Relaxed structures: F-43m InP(110) on I-42d CdSnP2(101)

3 cells of InP(110) on 2 of CdSnP2(101), with [001] along [010]; the film is strained by +4.0% and +0.4% in the plane and −1.1% along its normal. The learned potential PET-MAD placed the film on the substrate, for up to three pairs of terminations. DFT then relaxed up to 6 Å on each side of the interface, with the rest of the substrate held and the rest of the film rigid, and the same atoms of each slab alone.

The interface (20 Cd, 33 In, 73 P and 20 Sn atoms), relaxed in r2SCAN+rVV10:
146
Lattice="5.9115 0 0 0 12.987 0 0 0 61.44" pbc="T T F"
P 1.097 8.113 6.56
Cd 2.901 6.565 7.016
Cd 2.492 9.853 7.803
P 1.277 12.086 7.991
P 4.625 5.204 8.097
Sn 0.013 7.31 8.684
P 1.445 2.951 9.105
Sn 2.622 0.808 9.178
P 4.441 9.287 9.354
Sn 2.991 4.752 10
Sn 5.848 11.264 9.982
P 1.492 6.703 10.649
P 4.498 0.296 10.687
Cd 0.086 2.338 11.262
Cd 2.928 8.699 11.353
P 4.399 4.187 12
P 1.413 10.689 11.964
Cd 0 6.143 12.64
Cd 2.956 12.637 12.64
P 1.478 1.631 13.34
P 4.434 8.124 13.34
Sn 2.956 3.569 13.956
Sn 0 10.063 13.956
P 1.524 5.529 14.614
P 4.48 12.022 14.614
Sn 0 0.995 15.272
Sn 2.956 7.489 15.272
P 4.434 2.934 15.889
P 1.478 9.427 15.889
Cd 0 4.915 16.588
Cd 2.956 11.408 16.588
P 1.431 0.381 17.246
P 4.387 6.874 17.246
Cd 2.956 2.341 17.904
Cd 0 8.834 17.904
P 1.478 4.321 18.603
P 4.434 10.815 18.603
Sn 2.956 6.26 19.22
Sn 0 12.753 19.22
P 4.48 1.726 19.878
P 1.524 8.22 19.878
Sn 0 3.686 20.536
Sn 2.956 10.179 20.536
P 4.434 5.625 21.152
P 1.478 12.118 21.152
Cd 2.956 1.112 21.852
Cd 0 7.605 21.852
P 1.431 3.072 22.509
P 4.387 9.565 22.509
Cd 2.956 5.031 23.167
Cd 0 11.525 23.167
P 4.434 0.519 23.867
P 1.478 7.012 23.867
Sn 0 2.457 24.483
Sn 2.956 8.951 24.483
P 4.48 4.417 25.141
P 1.524 10.911 25.141
Sn 0 6.377 25.799
Sn 2.956 12.87 25.799
P 1.478 1.822 26.416
P 4.434 8.315 26.416
Cd 2.956 3.803 27.115
Cd 0 10.296 27.115
P 1.505 5.799 27.747
P 4.339 12.193 27.839
Cd 5.88 1.17 28.347
Cd 2.871 7.871 28.431
P 4.491 3.23 29.003
P 1.325 9.74 29.3
Sn 0.016 5.177 29.669
Sn 2.877 11.611 29.86
P 4.686 7.3 30.218
P 1.487 0.651 30.315
Sn 2.972 2.602 30.884
Sn 0.169 9.037 31.481
P 1.486 4.518 31.612
Cd 3.418 6.149 31.936
P 4.368 11.014 31.96
Cd 5.664 0.261 32.227
P 4.538 2.488 32.794
P 3.257 10.756 33.892
In 1.694 8.634 34.027
In 1.635 12.884 34.08
In 1.606 4.244 34.278
P 2.987 6.447 34.342
P 3.063 2.091 34.359
P 0.206 8.699 36.135
In 4.705 10.856 36.127
In 4.656 6.557 36.242
P 0.055 4.32 36.264
P 0.221 12.981 36.273
In 4.638 2.106 36.355
P 3.153 10.807 38.206
P 3.066 2.156 38.345
In 1.678 4.348 38.272
P 3.117 6.514 38.291
In 1.682 8.673 38.26
In 1.697 12.946 38.323
P 0.157 0.002 40.342
In 4.636 2.167 40.343
P 0.157 4.331 40.342
In 4.636 6.496 40.343
P 0.157 8.66 40.342
In 4.636 10.825 40.343
In 1.68 0.002 42.402
P 3.113 2.167 42.401
In 1.68 4.331 42.402
P 3.113 6.496 42.401
In 1.68 8.66 42.402
P 3.113 10.825 42.401
P 0.157 0.002 44.46
In 4.636 2.167 44.461
P 0.157 4.331 44.46
In 4.636 6.496 44.461
P 0.157 8.66 44.46
In 4.636 10.825 44.461
In 1.68 0.002 46.52
P 3.113 2.167 46.519
In 1.68 4.331 46.52
P 3.113 6.496 46.519
In 1.68 8.66 46.52
P 3.113 10.825 46.519
P 0.157 0.002 48.578
In 4.636 2.167 48.579
P 0.157 4.331 48.578
In 4.636 6.496 48.579
P 0.157 8.66 48.578
In 4.636 10.825 48.579
In 1.697 0.007 50.605
In 1.697 4.336 50.605
In 1.697 8.665 50.605
P 3.14 2.17 50.658
P 3.14 6.499 50.658
P 3.14 10.828 50.658
P 0.157 0.006 52.686
P 0.157 4.335 52.686
P 0.157 8.664 52.686
In 4.652 2.172 52.761
In 4.652 6.501 52.761
In 4.652 10.83 52.761
In 2.093 0.01 54.313
In 2.093 4.339 54.313
In 2.093 8.668 54.313
P 3.28 2.171 54.939
P 3.28 6.501 54.939
P 3.28 10.829 54.939

The strained slab of F-43m InP(110) alone (33 In and 33 P atoms), relaxed in r2SCAN+rVV10:
66
Lattice="5.9115 0 0 0 12.987 0 0 0 34.56" pbc="T T F"
P 3.268 2.179 6.79
P 3.268 6.507 6.79
P 3.268 10.837 6.791
In 2.085 0.014 7.429
In 2.085 4.343 7.429
In 2.085 8.672 7.428
In 4.626 2.177 8.967
In 4.626 6.506 8.967
In 4.627 10.834 8.967
P 0.141 0.012 9.054
P 0.141 4.341 9.054
P 0.141 8.67 9.054
In 1.68 0.009 11.127
P 3.123 2.174 11.083
In 1.68 4.338 11.127
P 3.123 6.502 11.082
In 1.68 8.667 11.127
P 3.123 10.831 11.083
P 0.14 0.005 13.161
In 4.619 2.169 13.162
P 0.14 4.334 13.161
In 4.619 6.498 13.162
P 0.14 8.663 13.161
In 4.619 10.827 13.162
In 1.663 0.005 15.22
P 3.096 2.169 15.22
In 1.663 4.334 15.22
P 3.096 6.498 15.22
In 1.663 8.663 15.22
P 3.096 10.827 15.22
P 0.14 0.005 17.279
In 4.619 2.169 17.279
P 0.14 4.334 17.279
In 4.619 6.498 17.279
P 0.14 8.663 17.279
In 4.619 10.827 17.279
In 1.663 0.005 19.338
P 3.096 2.169 19.338
In 1.663 4.334 19.338
P 3.096 6.498 19.338
In 1.663 8.663 19.338
P 3.096 10.827 19.338
P 0.14 0.005 21.397
In 4.619 2.169 21.398
P 0.14 4.334 21.397
In 4.619 6.498 21.398
P 0.14 8.663 21.397
In 4.619 10.827 21.398
In 1.68 0.009 23.423
In 1.68 4.338 23.423
In 1.68 8.667 23.423
P 3.123 2.173 23.477
P 3.123 6.502 23.477
P 3.123 10.831 23.477
P 0.14 0.009 25.504
P 0.14 4.338 25.504
P 0.14 8.667 25.504
In 4.636 2.174 25.579
In 4.636 6.503 25.579
In 4.636 10.832 25.579
In 2.076 0.012 27.131
In 2.076 4.341 27.131
In 2.076 8.67 27.131
P 3.263 2.174 27.757
P 3.263 6.503 27.757
P 3.263 10.832 27.757

The interface (20 Cd, 33 In, 73 P and 20 Sn atoms), relaxed in r2SCAN+rVV10:
146
Lattice="5.9115 0 0 0 12.987 0 0 0 61.44" pbc="T T F"
P 2.355 7.151 6.812
Cd 2.759 9.719 7.581
P 1.536 12.006 7.622
Cd 5.034 3.222 7.724
P 3.956 5.86 7.741
Sn 3.137 1.017 8.25
Sn 0.231 7.298 8.419
P 1.375 2.85 9.031
P 4.79 9.378 9.05
Sn 0.167 11.456 9.682
Sn 2.785 4.839 9.833
P 4.396 0.248 10.358
P 1.484 6.83 10.529
Cd 3.107 8.804 10.999
Cd 5.879 2.18 11.098
P 4.369 4.184 11.701
P 1.477 10.684 11.723
Cd 0 6.143 12.39
Cd 2.956 12.637 12.39
P 1.478 1.631 13.089
P 4.434 8.124 13.089
Sn 2.956 3.569 13.706
Sn 0 10.063 13.706
P 1.524 5.529 14.364
P 4.48 12.022 14.364
Sn 0 0.995 15.022
Sn 2.956 7.489 15.022
P 4.434 2.934 15.638
P 1.478 9.427 15.638
Cd 0 4.915 16.338
Cd 2.956 11.408 16.338
P 1.431 0.381 16.996
P 4.387 6.874 16.996
Cd 2.956 2.341 17.654
Cd 0 8.834 17.654
P 1.478 4.321 18.353
P 4.434 10.815 18.353
Sn 2.956 6.26 18.969
Sn 0 12.753 18.969
P 4.48 1.726 19.627
P 1.524 8.22 19.627
Sn 0 3.686 20.285
Sn 2.956 10.179 20.285
P 4.434 5.625 20.902
P 1.478 12.118 20.902
Cd 2.956 1.112 21.601
Cd 0 7.605 21.601
P 1.431 3.072 22.259
P 4.387 9.565 22.259
Cd 2.956 5.031 22.917
Cd 0 11.525 22.917
P 4.434 0.519 23.616
P 1.478 7.012 23.616
Sn 0 2.457 24.233
Sn 2.956 8.951 24.233
P 4.48 4.417 24.891
P 1.524 10.911 24.891
Sn 0 6.377 25.549
Sn 2.956 12.87 25.549
P 1.478 1.822 26.165
P 4.434 8.315 26.165
Cd 2.956 3.803 26.865
Cd 0 10.296 26.865
P 1.504 5.796 27.498
P 4.339 12.191 27.59
Cd 5.883 1.165 28.096
Cd 2.873 7.867 28.179
P 4.492 3.224 28.751
P 1.325 9.734 29.05
Sn 0.016 5.17 29.418
Sn 2.878 11.603 29.609
P 4.684 7.292 29.969
P 1.489 0.643 30.067
Sn 2.974 2.594 30.632
Sn 0.17 9.026 31.229
P 1.487 4.508 31.361
Cd 3.418 6.139 31.687
P 4.369 11.002 31.71
Cd 5.664 0.249 31.975
P 4.539 2.475 32.545
P 3.256 10.739 33.641
In 1.693 8.616 33.775
In 1.638 12.867 33.828
In 1.604 4.227 34.024
P 3.062 2.075 34.106
P 2.986 6.429 34.093
P 0.206 8.679 35.883
In 4.704 10.835 35.875
P 0.055 4.299 36.012
In 4.656 6.536 35.991
P 0.22 12.96 36.019
In 4.638 2.085 36.103
In 1.678 4.325 38.02
P 3.117 6.491 38.039
In 1.682 8.65 38.008
P 3.153 10.785 37.954
P 3.066 2.133 38.092
In 1.696 12.923 38.07
In 4.636 2.144 40.091
P 0.157 4.308 40.09
In 4.636 6.473 40.091
P 0.157 8.637 40.09
In 4.636 10.802 40.091
P 0.157 12.966 40.09
P 3.113 2.144 42.149
In 1.68 4.308 42.15
P 3.113 6.473 42.149
In 1.68 8.637 42.15
P 3.113 10.802 42.149
In 1.68 12.966 42.15
In 4.636 2.144 44.209
P 0.157 4.308 44.208
In 4.636 6.473 44.209
P 0.157 8.637 44.208
In 4.636 10.802 44.209
P 0.157 12.966 44.208
P 3.113 2.144 46.267
In 1.68 4.308 46.268
P 3.113 6.473 46.267
In 1.68 8.637 46.268
P 3.113 10.802 46.267
In 1.68 12.966 46.268
In 4.636 2.144 48.327
P 0.157 4.308 48.326
In 4.636 6.473 48.327
P 0.157 8.637 48.326
In 4.636 10.802 48.327
P 0.157 12.966 48.326
P 3.14 2.147 50.406
In 1.697 4.313 50.352
P 3.14 6.476 50.406
In 1.697 8.642 50.352
P 3.14 10.805 50.406
In 1.697 12.971 50.352
P 0.157 4.312 52.434
P 0.157 8.642 52.434
P 0.157 12.97 52.434
In 4.652 2.149 52.508
In 4.652 6.478 52.508
In 4.652 10.807 52.508
In 2.093 4.316 54.06
In 2.093 8.645 54.06
In 2.093 12.974 54.06
P 3.28 2.148 54.686
P 3.28 6.478 54.686
P 3.28 10.806 54.686
